Relaxed structures: Mo0.75W0.25Te2 on PtSeS

In the stack, the two sheets are strained by up to about 3% to share a cell.

The stack (Mo9Pt13S13Se13Te24W3), relaxed in r2SCAN+rVV10:
75
Lattice="12.6431 0 0 -6.3215 10.9492 0 0 0 23.7528" pbc="T T F"
Se 1.945 0.562 6.942
Se 11.183 1.401 6.941
Se 7.78 2.245 6.939
Se 4.378 3.09 6.939
Se 0.973 3.929 6.94
Se -2.432 4.771 6.939
Se 6.81 5.615 6.939
Se 3.406 6.458 6.939
Se -0.001 7.3 6.939
Se -3.405 8.143 6.941
Se 5.836 8.984 6.942
Se 2.431 9.827 6.94
Se -0.975 10.671 6.939
Pt 0 -0.001 8.362
Pt 9.238 0.842 8.36
Pt 5.834 1.685 8.359
Pt 2.432 2.527 8.359
Pt -0.973 3.368 8.357
Pt 8.267 4.21 8.359
Pt 4.865 5.055 8.358
Pt 1.459 5.896 8.353
Pt -1.946 6.738 8.355
Pt 7.295 7.58 8.362
Pt 3.891 8.423 8.359
Pt 0.485 9.266 8.356
Pt -2.918 10.108 8.36
S 7.288 0.282 9.634
S 3.892 1.124 9.636
S 0.492 1.967 9.632
S 9.727 2.804 9.634
S 6.324 3.651 9.638
S 2.924 4.498 9.627
S -0.485 5.331 9.621
S 8.754 6.169 9.633
S 5.348 7.022 9.634
S 1.941 7.864 9.624
S -1.463 8.701 9.628
S -4.862 9.544 9.637
S 4.373 10.389 9.636
Te 2.418 0.173 13.192
Te 8.742 0.169 13.194
Te -0.751 1.995 13.193
Te 5.578 1.995 13.192
Te 2.415 3.813 13.201
Te 8.736 3.824 13.194
Te -0.748 5.648 13.207
Te 5.579 5.639 13.191
Te -3.903 7.472 13.195
Te 2.423 7.466 13.204
Te -0.738 9.3 13.197
Te 5.578 9.292 13.193
Mo 0.307 0.174 14.953
Mo 6.631 0.168 14.957
W 3.471 1.993 14.955
Mo 9.796 1.996 14.956
Mo 0.306 3.815 14.957
Mo 6.629 3.823 14.957
W -2.853 5.646 14.956
Mo 3.476 5.642 14.957
Mo 0.309 7.475 14.958
Mo 6.629 7.465 14.954
Mo -2.846 9.296 14.955
W 3.472 9.295 14.954
Te 2.418 0.171 16.713
Te 8.74 0.169 16.713
Te -0.744 1.995 16.716
Te 5.576 1.995 16.713
Te 2.418 3.818 16.714
Te 8.739 3.821 16.714
Te -0.745 5.645 16.714
Te 5.578 5.645 16.716
Te -3.904 7.469 16.713
Te 2.418 7.471 16.714
Te -0.744 9.295 16.717
Te 5.577 9.294 16.713
